Relaxed surfaces of NiInO3 (Pnma)

Miller indices refer to the conventional cell with roughly a = 5.4 Å, b = 7.7 Å, c = 5.1 Å. A slab's termination, or an adsorbate's site, needn't be the most stable one. Unless it was free, the lattice is the bulk crystal's, which may come from another functional.

A (121) slab (16 In, 16 Ni and 48 O atoms, net moment 16 μB), relaxed in r2SCAN with the first 40 atoms held:
80
Lattice="7.3406 0 0 -0.3089 10.4673 0 0 0 24.437" pbc="T T F"
O 6.67 9.067 6.044
O 3.516 1.787 6.111
O 7.107 3.552 6.222
O 3.745 6.958 6.169
O 1.855 5.043 6.437
In 1.803 2.878 6.792
In 5.299 2.779 6.939
O 1.716 9.959 6.885
Ni 0.073 5.203 7.04
Ni -0.184 10.439 7.043
Ni 3.793 0.199 7.076
Ni 3.587 5.406 7.13
In 2.077 7.913 7.123
O 5.674 0.672 7.174
In 5.538 7.735 7.16
O 5.518 5.432 7.514
O 0.262 6.982 7.683
O 3.456 3.725 7.957
O 3.959 9.022 7.97
O 0.785 1.547 8.077
O 3.004 6.532 8.615
O 0.423 4.39 8.764
O 6.93 9.599 8.776
O 3.584 1.031 8.872
O 5.652 2.68 9.056
In 5.57 0.365 9.433
In 1.742 0.25 9.551
O 5.513 7.387 9.592
Ni 0.154 2.759 9.66
Ni 3.825 2.759 9.66
Ni 0 7.993 9.66
Ni 3.67 7.993 9.66
O 1.827 8.599 9.729
In 5.907 5.269 9.77
In 2.079 5.153 9.887
O 1.997 2.839 10.265
O 4.057 4.529 10.523
O 7.197 1.126 10.638
O 0.453 6.371 10.626
O 4.284 9.506 10.784
O 6.848 3.978 11.243
O 4.255 1.821 11.357
O 3.424 7.04 11.385
O -0.253 8.916 11.503
O 2.1 0.103 11.689
In 1.76 8.257 11.998
O 1.993 4.826 12.214
Ni 0.285 0.18 12.284
Ni 3.955 0.213 12.298
Ni 0.145 5.428 12.332
In 5.237 8.196 12.289
In 2.39 2.715 12.396
Ni 3.819 5.464 12.353
In 5.873 2.617 12.539
O 5.645 6.093 12.592
O 5.811 0.255 12.871
O 0.53 1.91 13.06
O 4.213 3.849 13.213
O 3.362 9.054 13.204
O 0.849 6.885 13.333
O 3.319 1.416 13.871
O -0.124 4.382 14.036
O 0.382 9.716 13.962
O 3.561 6.464 14.376
O 5.619 8.21 14.525
O 5.775 2.255 14.765
In 5.6 5.652 14.849
Ni 0.217 8.031 14.789
Ni 0.317 2.731 14.882
Ni 3.984 2.963 14.93
In 1.727 5.508 14.863
In 6.126 0.125 15.003
Ni 3.699 8.26 14.962
O 2.086 3.452 15.103
In 2.288 0.099 15.172
O 1.921 8.38 15.532
O 0.563 1.141 15.844
O 0.025 6.492 15.767
O 3.965 9.923 15.766
O 4.484 4.309 15.956

A (121) slab with OH added as an adsorbate (1 H, 16 In, 16 Ni and 49 O atoms, net moment 15 μB), relaxed in r2SCAN with the first 40 atoms held:
82
Lattice="7.3406 0 0 -0.3089 10.4673 0 0 0 24.437" pbc="T T F"
O 6.67 9.067 6.044
O 3.516 1.787 6.111
O 7.107 3.552 6.222
O 3.745 6.958 6.169
O 1.855 5.043 6.437
In 1.803 2.878 6.792
In 5.299 2.779 6.939
O 1.716 9.959 6.885
Ni 0.073 5.203 7.04
Ni -0.184 10.439 7.043
Ni 3.793 0.199 7.076
Ni 3.587 5.406 7.13
In 2.077 7.913 7.123
O 5.674 0.672 7.174
In 5.538 7.735 7.16
O 5.518 5.432 7.514
O 0.262 6.982 7.683
O 3.456 3.725 7.957
O 3.959 9.022 7.97
O 0.785 1.547 8.077
O 3.004 6.532 8.615
O 0.423 4.39 8.764
O 6.93 9.599 8.776
O 3.584 1.031 8.872
O 5.652 2.68 9.056
In 5.57 0.365 9.433
In 1.742 0.25 9.551
O 5.513 7.387 9.592
Ni 0.154 2.759 9.66
Ni 3.825 2.759 9.66
Ni 0 7.993 9.66
Ni 3.67 7.993 9.66
O 1.827 8.599 9.729
In 5.907 5.269 9.77
In 2.079 5.153 9.887
O 1.997 2.839 10.265
O 4.057 4.529 10.523
O 7.197 1.126 10.638
O 0.453 6.371 10.626
O 4.284 9.506 10.784
O 6.865 3.906 11.172
O 4.274 1.809 11.355
O 3.395 7.034 11.362
O -0.243 8.928 11.483
O 2.116 0.111 11.688
In 1.758 8.277 12.018
O 1.989 4.843 12.222
In 5.263 8.158 12.221
Ni 0.297 0.183 12.292
Ni 3.987 0.209 12.308
Ni 0.149 5.422 12.304
Ni 3.819 5.457 12.32
In 2.415 2.714 12.396
O 5.65 6.043 12.437
In 5.893 2.594 12.531
O 5.841 0.242 12.925
O 0.552 1.924 13.049
O 4.238 3.845 13.179
O 3.408 9.044 13.167
O 0.804 7.005 13.415
O 3.349 1.416 13.872
O 0.424 9.733 13.945
O -0.123 4.423 13.983
O 3.553 6.436 14.251
O 5.64 7.946 14.393
O 5.821 2.271 14.779
Ni 0.373 2.786 14.841
In 1.726 5.551 14.823
In 5.619 5.686 14.776
Ni 4.023 2.983 14.907
Ni 0.207 8.071 14.859
Ni 3.735 8.222 14.875
O 2.123 3.504 15.031
In 6.218 0.156 15.117
In 2.322 0.088 15.197
O 1.989 8.347 15.49
O 4.007 9.873 15.708
O 0.684 1.282 15.811
O 0.051 6.486 15.797
O 4.521 4.349 15.912
O 7.003 9.136 16.307
H 6.579 8.537 16.934

A (121) slab with O2H added as an adsorbate (1 H, 16 In, 16 Ni and 50 O atoms, net moment 15 μB), relaxed in r2SCAN with the first 40 atoms held:
83
Lattice="7.3406 0 0 -0.3089 10.4673 0 0 0 24.437" pbc="T T F"
O 6.67 9.067 6.044
O 3.516 1.787 6.111
O 7.107 3.552 6.222
O 3.745 6.958 6.169
O 1.855 5.043 6.437
In 1.803 2.878 6.792
In 5.299 2.779 6.939
O 1.716 9.959 6.885
Ni 0.073 5.203 7.04
Ni -0.184 10.439 7.043
Ni 3.793 0.199 7.076
Ni 3.587 5.406 7.13
In 2.077 7.913 7.123
O 5.674 0.672 7.174
In 5.538 7.735 7.16
O 5.518 5.432 7.514
O 0.262 6.982 7.683
O 3.456 3.725 7.957
O 3.959 9.022 7.97
O 0.785 1.547 8.077
O 3.004 6.532 8.615
O 0.423 4.39 8.764
O 6.93 9.599 8.776
O 3.584 1.031 8.872
O 5.652 2.68 9.056
In 5.57 0.365 9.433
In 1.742 0.25 9.551
O 5.513 7.387 9.592
Ni 0.154 2.759 9.66
Ni 3.825 2.759 9.66
Ni 0 7.993 9.66
Ni 3.67 7.993 9.66
O 1.827 8.599 9.729
In 5.907 5.269 9.77
In 2.079 5.153 9.887
O 1.997 2.839 10.265
O 4.057 4.529 10.523
O 7.197 1.126 10.638
O 0.453 6.371 10.626
O 4.284 9.506 10.784
O 6.852 3.955 11.225
O 4.256 1.832 11.379
O 3.404 7.021 11.373
O -0.249 8.919 11.5
O 2.115 0.097 11.693
In 1.76 8.255 11.987
O 2.005 4.812 12.24
Ni 0.284 0.181 12.29
Ni 3.96 0.207 12.303
Ni 0.139 5.417 12.302
Ni 3.815 5.447 12.348
In 5.242 8.189 12.255
In 2.405 2.708 12.409
O 5.627 6.079 12.501
In 5.871 2.634 12.581
O 5.798 0.241 12.883
O 0.535 1.91 13.064
O 3.37 9.034 13.197
O 4.236 3.861 13.299
O 0.819 6.9 13.317
O 3.338 1.372 13.853
O 7.177 4.381 13.995
O 0.349 9.715 14.008
O 3.557 6.419 14.353
O 5.632 8.053 14.489
In 5.641 5.753 14.737
O 5.827 2.255 14.817
In 1.701 5.509 14.786
Ni 0.238 8.031 14.819
Ni 0.339 2.735 14.884
Ni 3.729 8.221 14.944
In 6.167 0.155 15.011
Ni 3.965 2.947 15.013
O 2.069 3.482 15.089
In 2.32 0.073 15.171
O 1.95 8.384 15.535
O 4.038 9.861 15.739
O 0.067 6.47 15.779
O 0.623 1.158 15.869
O 4.611 4.481 16.083
O 3.703 1.921 16.706
H 5.163 4.149 16.799
O 3.223 2.511 17.676

A (121) slab with O2H added as an adsorbate (1 H, 16 In, 16 Ni and 50 O atoms, net moment 15 μB), relaxed in r2SCAN with the first 40 atoms held:
83
Lattice="7.3406 0 0 -0.3089 10.4673 0 0 0 24.437" pbc="T T F"
O 6.67 9.067 6.044
O 3.516 1.787 6.111
O 7.107 3.552 6.222
O 3.745 6.958 6.169
O 1.855 5.043 6.437
In 1.803 2.878 6.792
In 5.299 2.779 6.939
O 1.716 9.959 6.885
Ni 0.073 5.203 7.04
Ni -0.184 10.439 7.043
Ni 3.793 0.199 7.076
Ni 3.587 5.406 7.13
In 2.077 7.913 7.123
O 5.674 0.672 7.174
In 5.538 7.735 7.16
O 5.518 5.432 7.514
O 0.262 6.982 7.683
O 3.456 3.725 7.957
O 3.959 9.022 7.97
O 0.785 1.547 8.077
O 3.004 6.532 8.615
O 0.423 4.39 8.764
O 6.93 9.599 8.776
O 3.584 1.031 8.872
O 5.652 2.68 9.056
In 5.57 0.365 9.433
In 1.742 0.25 9.551
O 5.513 7.387 9.592
Ni 0.154 2.759 9.66
Ni 3.825 2.759 9.66
Ni 0 7.993 9.66
Ni 3.67 7.993 9.66
O 1.827 8.599 9.729
In 5.907 5.269 9.77
In 2.079 5.153 9.887
O 1.997 2.839 10.265
O 4.057 4.529 10.523
O 7.197 1.126 10.638
O 0.453 6.371 10.626
O 4.284 9.506 10.784
O 6.869 3.909 11.176
O 4.269 1.81 11.354
O 3.399 7.034 11.361
O -0.243 8.925 11.491
O 2.115 0.103 11.695
In 1.76 8.27 12.016
O 1.993 4.841 12.227
In 5.26 8.159 12.227
Ni 0.291 0.18 12.298
Ni 3.982 0.208 12.306
Ni 0.15 5.422 12.307
Ni 3.822 5.456 12.32
In 2.411 2.714 12.395
O 5.65 6.043 12.444
In 5.891 2.594 12.529
O 5.829 0.252 12.919
O 0.549 1.924 13.056
O 4.238 3.847 13.182
O 3.404 9.043 13.177
O 0.813 6.993 13.408
O 3.347 1.424 13.869
O -0.119 4.426 13.991
O 0.385 9.734 13.989
O 3.559 6.451 14.272
O 5.651 7.951 14.394
O 5.819 2.281 14.778
In 1.74 5.543 14.814
In 5.619 5.692 14.779
Ni 0.368 2.786 14.85
Ni 4.022 2.988 14.91
Ni 0.199 8.066 14.861
Ni 3.742 8.235 14.899
O 2.122 3.498 15.046
In 6.204 0.171 15.106
In 2.326 0.101 15.188
O 1.983 8.373 15.506
O 4.009 9.896 15.696
O 0.67 1.267 15.824
O 0.072 6.473 15.809
O 4.522 4.353 15.914
O 6.985 9.074 16.364
O 6.183 8.304 17.228
H 6.744 7.499 17.298

A (121) slab with O2H added as an adsorbate (1 H, 16 In, 16 Ni and 50 O atoms, net moment 15 μB), relaxed in r2SCAN with the first 40 atoms held:
83
Lattice="7.3406 0 0 -0.3089 10.4673 0 0 0 24.437" pbc="T T F"
O 6.67 9.067 6.044
O 3.516 1.787 6.111
O 7.107 3.552 6.222
O 3.745 6.958 6.169
O 1.855 5.043 6.437
In 1.803 2.878 6.792
In 5.299 2.779 6.939
O 1.716 9.959 6.885
Ni 0.073 5.203 7.04
Ni -0.184 10.439 7.043
Ni 3.793 0.199 7.076
Ni 3.587 5.406 7.13
In 2.077 7.913 7.123
O 5.674 0.672 7.174
In 5.538 7.735 7.16
O 5.518 5.432 7.514
O 0.262 6.982 7.683
O 3.456 3.725 7.957
O 3.959 9.022 7.97
O 0.785 1.547 8.077
O 3.004 6.532 8.615
O 0.423 4.39 8.764
O 6.93 9.599 8.776
O 3.584 1.031 8.872
O 5.652 2.68 9.056
In 5.57 0.365 9.433
In 1.742 0.25 9.551
O 5.513 7.387 9.592
Ni 0.154 2.759 9.66
Ni 3.825 2.759 9.66
Ni 0 7.993 9.66
Ni 3.67 7.993 9.66
O 1.827 8.599 9.729
In 5.907 5.269 9.77
In 2.079 5.153 9.887
O 1.997 2.839 10.265
O 4.057 4.529 10.523
O 7.197 1.126 10.638
O 0.453 6.371 10.626
O 4.284 9.506 10.784
O 6.854 3.989 11.246
O 4.254 1.837 11.309
O 3.428 7.056 11.351
O -0.248 8.929 11.5
O 2.095 0.091 11.695
In 1.773 8.268 12
O 1.961 4.847 12.168
Ni 0.28 0.199 12.273
Ni 3.959 0.224 12.297
Ni 0.154 5.444 12.342
Ni 3.819 5.485 12.338
In 5.245 8.184 12.251
In 2.384 2.743 12.389
In 5.861 2.631 12.515
O 5.689 6.09 12.545
O 5.816 0.301 12.855
O 0.53 1.941 13.042
O 4.189 3.853 13.171
O 0.862 6.901 13.337
O 3.377 9.031 13.25
O 3.337 1.45 13.849
O 0.349 9.767 13.942
O -0.112 4.474 14.049
O 3.552 6.461 14.139
O 5.627 8.153 14.45
O 5.79 2.312 14.74
Ni 0.328 2.796 14.849
Ni 0.219 8.072 14.756
Ni 4 3.004 14.892
In 5.585 5.788 14.916
Ni 3.723 8.228 14.928
In 6.136 0.192 14.986
In 1.79 5.564 14.954
In 2.301 0.15 15.126
O 2.095 3.49 15.064
O 1.916 8.472 15.475
O 4 9.93 15.709
O 0.581 1.199 15.813
O 0.064 6.569 15.795
O 4.488 4.347 15.902
O 4.088 7.286 16.493
O 2.923 6.561 16.875
H 2.297 7.298 17.042
